Relaxed structures from a DFT study of atomic H adsorbed on Rh(111) precovered with 2.0 CN per nm²

They can include metastable forms and reference structures, such as a clean host or a free molecule. Learned potentials proposed many of the starting structures, and made any amorphous part.

A slab (C2HN2Rh64), relaxed in rev-vdW-DF2 with the first 32 atoms held:
69
Lattice="10.7803 0 0 -5.3901 9.336 0 0 0 22.5" pbc="T T F"
Rh 0 1.556 6
Rh 2.695 1.556 6
Rh 5.39 1.556 6
Rh 8.085 1.556 6
Rh -1.347 3.89 6
Rh 1.347 3.89 6
Rh 4.043 3.89 6
Rh 6.738 3.89 6
Rh -2.695 6.224 6
Rh 0 6.224 6
Rh 2.695 6.224 6
Rh 5.39 6.224 6
Rh -4.043 8.558 6
Rh -1.348 8.558 6
Rh 1.348 8.558 6
Rh 4.043 8.558 6
Rh 1.347 0.778 8.2
Rh 4.043 0.778 8.2
Rh 6.738 0.778 8.2
Rh 9.433 0.778 8.2
Rh 0 3.112 8.2
Rh 2.695 3.112 8.2
Rh 5.39 3.112 8.2
Rh 8.085 3.112 8.2
Rh -1.347 5.446 8.2
Rh 1.347 5.446 8.2
Rh 4.043 5.446 8.2
Rh 6.738 5.446 8.2
Rh -2.695 7.78 8.2
Rh 0 7.78 8.2
Rh 2.695 7.78 8.2
Rh 5.39 7.78 8.2
Rh -0.005 0.011 10.368
Rh 2.687 0.022 10.383
Rh 5.388 0.01 10.369
Rh 8.075 0.02 10.384
Rh 1.343 2.334 10.375
Rh 4.036 2.336 10.355
Rh 6.734 2.333 10.373
Rh 9.425 2.336 10.355
Rh -0.011 4.661 10.385
Rh 2.68 4.667 10.364
Rh 5.375 4.659 10.382
Rh 8.072 4.664 10.361
Rh -1.353 7.016 10.355
Rh 1.337 7.012 10.369
Rh 4.034 7.017 10.354
Rh 6.727 7.012 10.362
Rh 1.329 3.918 12.516
Rh 6.718 3.936 12.52
Rh -2.707 6.246 12.519
Rh 5.378 6.239 12.522
Rh -4.049 8.548 12.532
Rh -1.365 8.539 12.518
Rh 4.049 8.538 12.516
Rh 0.03 1.52 12.605
Rh 2.668 1.542 12.578
Rh 5.418 1.527 12.604
Rh 8.058 1.544 12.58
Rh -1.367 3.94 12.578
Rh 4.031 3.936 12.574
Rh -0.041 6.228 12.557
Rh 2.711 6.233 12.557
Rh 1.342 8.575 12.563
H 1.337 6.976 13.52
C -1.123 2.234 13.979
C 4.264 2.231 13.985
N 3.294 2.778 14.499
N 8.681 2.785 14.483

A slab (C2HN2Rh64), relaxed in rev-vdW-DF2 with the first 32 atoms held:
69
Lattice="10.7803 0 0 -5.3901 9.336 0 0 0 22.5" pbc="T T F"
Rh 0 1.556 6
Rh 2.695 1.556 6
Rh 5.39 1.556 6
Rh 8.085 1.556 6
Rh -1.347 3.89 6
Rh 1.347 3.89 6
Rh 4.043 3.89 6
Rh 6.738 3.89 6
Rh -2.695 6.224 6
Rh 0 6.224 6
Rh 2.695 6.224 6
Rh 5.39 6.224 6
Rh -4.043 8.558 6
Rh -1.348 8.558 6
Rh 1.348 8.558 6
Rh 4.043 8.558 6
Rh 1.347 0.778 8.2
Rh 4.043 0.778 8.2
Rh 6.738 0.778 8.2
Rh 9.433 0.778 8.2
Rh 0 3.112 8.2
Rh 2.695 3.112 8.2
Rh 5.39 3.112 8.2
Rh 8.085 3.112 8.2
Rh -1.347 5.446 8.2
Rh 1.347 5.446 8.2
Rh 4.043 5.446 8.2
Rh 6.738 5.446 8.2
Rh -2.695 7.78 8.2
Rh 0 7.78 8.2
Rh 2.695 7.78 8.2
Rh 5.39 7.78 8.2
Rh 2.698 0.004 10.365
Rh 5.386 0.01 10.389
Rh -1.352 2.349 10.389
Rh 1.346 2.337 10.364
Rh 4.041 2.34 10.367
Rh 6.729 2.334 10.354
Rh -0.003 4.675 10.362
Rh 2.693 4.666 10.374
Rh 5.38 4.662 10.366
Rh 8.069 4.664 10.383
Rh -4.034 6.99 10.389
Rh -1.346 7 10.362
Rh 1.341 6.997 10.375
Rh 4.042 7.001 10.364
Rh 2.692 9.334 10.364
Rh 5.387 9.334 10.357
Rh 2.662 1.534 12.529
Rh 8.12 1.528 12.531
Rh 0.005 1.55 12.523
Rh 1.349 3.866 12.533
Rh 2.693 6.212 12.547
Rh 5.379 6.249 12.535
Rh -4.051 8.561 12.526
Rh -1.366 8.581 12.529
Rh 1.332 8.556 12.548
Rh 4.07 8.565 12.546
Rh 5.419 1.492 12.576
Rh -1.37 3.84 12.578
Rh 3.959 3.933 12.6
Rh 6.756 3.856 12.565
Rh -2.769 6.224 12.581
Rh 0.051 6.255 12.584
H 2.703 7.81 13.532
C 5.118 3.227 13.97
C -1.118 5.603 13.971
N 6.047 2.619 14.485
N -2.061 5.058 14.521

A slab (C2HN2Rh64), relaxed in rev-vdW-DF2 with the first 32 atoms held:
69
Lattice="10.7803 0 0 -5.3901 9.336 0 0 0 22.5" pbc="T T F"
Rh 0 1.556 6
Rh 2.695 1.556 6
Rh 5.39 1.556 6
Rh 8.085 1.556 6
Rh -1.347 3.89 6
Rh 1.347 3.89 6
Rh 4.043 3.89 6
Rh 6.738 3.89 6
Rh -2.695 6.224 6
Rh 0 6.224 6
Rh 2.695 6.224 6
Rh 5.39 6.224 6
Rh -4.043 8.558 6
Rh -1.348 8.558 6
Rh 1.348 8.558 6
Rh 4.043 8.558 6
Rh 1.347 0.778 8.2
Rh 4.043 0.778 8.2
Rh 6.738 0.778 8.2
Rh 9.433 0.778 8.2
Rh 0 3.112 8.2
Rh 2.695 3.112 8.2
Rh 5.39 3.112 8.2
Rh 8.085 3.112 8.2
Rh -1.347 5.446 8.2
Rh 1.347 5.446 8.2
Rh 4.043 5.446 8.2
Rh 6.738 5.446 8.2
Rh -2.695 7.78 8.2
Rh 0 7.78 8.2
Rh 2.695 7.78 8.2
Rh 5.39 7.78 8.2
Rh 0.012 -0.001 10.379
Rh 2.693 0.005 10.353
Rh 8.08 0.003 10.369
Rh -1.339 2.334 10.369
Rh 1.356 2.349 10.392
Rh 4.032 2.333 10.371
Rh 6.729 2.331 10.356
Rh -2.695 4.675 10.368
Rh -0.004 4.667 10.358
Rh 2.689 4.669 10.365
Rh 5.382 4.67 10.364
Rh -4.035 7.002 10.363
Rh -1.33 6.998 10.386
Rh 1.342 7.001 10.372
Rh 4.032 7.001 10.364
Rh -0.013 9.325 10.377
Rh -0.037 1.548 12.517
Rh 5.411 1.572 12.519
Rh 8.066 1.564 12.528
Rh 4.057 3.895 12.531
Rh 6.715 3.89 12.525
Rh -2.733 6.209 12.52
Rh 2.73 6.216 12.544
Rh 5.385 6.213 12.526
Rh 4.054 8.572 12.547
Rh 2.695 1.613 12.609
Rh -1.42 3.862 12.602
Rh 1.374 3.894 12.587
Rh -0.003 6.24 12.575
Rh -4.08 8.543 12.571
Rh -1.32 8.544 12.581
Rh 1.326 8.584 12.557
H 2.694 7.808 13.524
C 2.698 0.244 13.974
C -0.248 4.521 13.986
N 0.723 5.058 14.51
N -2.711 8.46 14.48

A slab (C2HN2Rh64), relaxed in rev-vdW-DF2 with the first 32 atoms held:
69
Lattice="10.7803 0 0 -5.3901 9.336 0 0 0 22.5" pbc="T T F"
Rh 0 1.556 6
Rh 2.695 1.556 6
Rh 5.39 1.556 6
Rh 8.085 1.556 6
Rh -1.347 3.89 6
Rh 1.347 3.89 6
Rh 4.043 3.89 6
Rh 6.738 3.89 6
Rh -2.695 6.224 6
Rh 0 6.224 6
Rh 2.695 6.224 6
Rh 5.39 6.224 6
Rh -4.043 8.558 6
Rh -1.348 8.558 6
Rh 1.348 8.558 6
Rh 4.043 8.558 6
Rh 1.347 0.778 8.2
Rh 4.043 0.778 8.2
Rh 6.738 0.778 8.2
Rh 9.433 0.778 8.2
Rh 0 3.112 8.2
Rh 2.695 3.112 8.2
Rh 5.39 3.112 8.2
Rh 8.085 3.112 8.2
Rh -1.347 5.446 8.2
Rh 1.347 5.446 8.2
Rh 4.043 5.446 8.2
Rh 6.738 5.446 8.2
Rh -2.695 7.78 8.2
Rh 0 7.78 8.2
Rh 2.695 7.78 8.2
Rh 5.39 7.78 8.2
Rh -1.35 7.004 10.35
Rh 5.387 0.013 10.398
Rh 1.347 2.329 10.361
Rh 4.042 2.337 10.37
Rh 6.729 2.333 10.356
Rh 9.427 2.329 10.356
Rh 0.001 4.686 10.383
Rh 2.695 4.669 10.374
Rh 5.381 4.663 10.368
Rh 8.065 4.663 10.389
Rh 1.342 7.006 10.359
Rh 4.037 7.001 10.362
Rh 6.729 6.997 10.361
Rh -2.682 9.334 10.387
Rh 2.687 9.334 10.375
Rh 5.387 9.334 10.362
Rh 2.668 1.548 12.529
Rh 8.118 1.542 12.523
Rh -1.335 3.872 12.521
Rh 1.326 3.887 12.527
Rh -2.74 6.206 12.526
Rh 2.705 6.215 12.533
Rh 5.383 6.238 12.525
Rh 5.418 1.531 12.578
Rh -0.002 1.581 12.555
Rh 3.949 3.931 12.6
Rh 6.802 3.878 12.581
Rh -0.045 6.172 12.572
Rh -4.043 8.542 12.56
Rh 4.034 8.542 12.553
Rh -1.421 8.554 12.578
Rh 1.421 8.576 12.588
H 0.019 0.015 13.531
C 5.14 3.273 13.961
C 0.229 7.912 13.959
N 6.103 2.722 14.482
N -0.736 7.37 14.482

A slab (C2HN2Rh64), relaxed in rev-vdW-DF2 with the first 32 atoms held:
69
Lattice="10.7803 0 0 -5.3901 9.336 0 0 0 22.5" pbc="T T F"
Rh 0 1.556 6
Rh 2.695 1.556 6
Rh 5.39 1.556 6
Rh 8.085 1.556 6
Rh -1.347 3.89 6
Rh 1.347 3.89 6
Rh 4.043 3.89 6
Rh 6.738 3.89 6
Rh -2.695 6.224 6
Rh 0 6.224 6
Rh 2.695 6.224 6
Rh 5.39 6.224 6
Rh -4.043 8.558 6
Rh -1.348 8.558 6
Rh 1.348 8.558 6
Rh 4.043 8.558 6
Rh 1.347 0.778 8.2
Rh 4.043 0.778 8.2
Rh 6.738 0.778 8.2
Rh 9.433 0.778 8.2
Rh 0 3.112 8.2
Rh 2.695 3.112 8.2
Rh 5.39 3.112 8.2
Rh 8.085 3.112 8.2
Rh -1.347 5.446 8.2
Rh 1.347 5.446 8.2
Rh 4.043 5.446 8.2
Rh 6.738 5.446 8.2
Rh -2.695 7.78 8.2
Rh 0 7.78 8.2
Rh 2.695 7.78 8.2
Rh 5.39 7.78 8.2
Rh 2.695 4.668 10.348
Rh 2.691 0.011 10.364
Rh 5.386 0.015 10.369
Rh 8.081 0.015 10.375
Rh 10.775 0.003 10.355
Rh 4.044 2.344 10.371
Rh 6.725 2.341 10.359
Rh 9.418 2.33 10.376
Rh 1.341 2.355 10.387
Rh -0.011 4.669 10.361
Rh 5.383 4.662 10.371
Rh 8.07 4.664 10.369
Rh -1.349 7.003 10.364
Rh 1.341 7.011 10.361
Rh 4.021 6.997 10.387
Rh 6.726 7 10.364
Rh 2.683 1.542 12.53
Rh 0.013 1.552 12.527
Rh -1.35 3.898 12.515
Rh -2.703 6.206 12.545
Rh -0.036 6.245 12.527
Rh 5.397 6.242 12.53
Rh 4.053 8.549 12.527
Rh -4.072 8.575 12.549
Rh -1.336 8.574 12.545
Rh 1.34 8.556 12.515
Rh 5.348 1.544 12.597
Rh 8.141 1.524 12.586
Rh 1.297 3.879 12.568
Rh 4.044 3.889 12.605
Rh 6.727 3.933 12.597
Rh 2.68 6.273 12.568
H -2.715 7.791 13.518
C 6.669 2.373 13.936
C 2.854 4.576 13.973
N 1.905 5.123 14.524
N 7.487 1.903 14.715
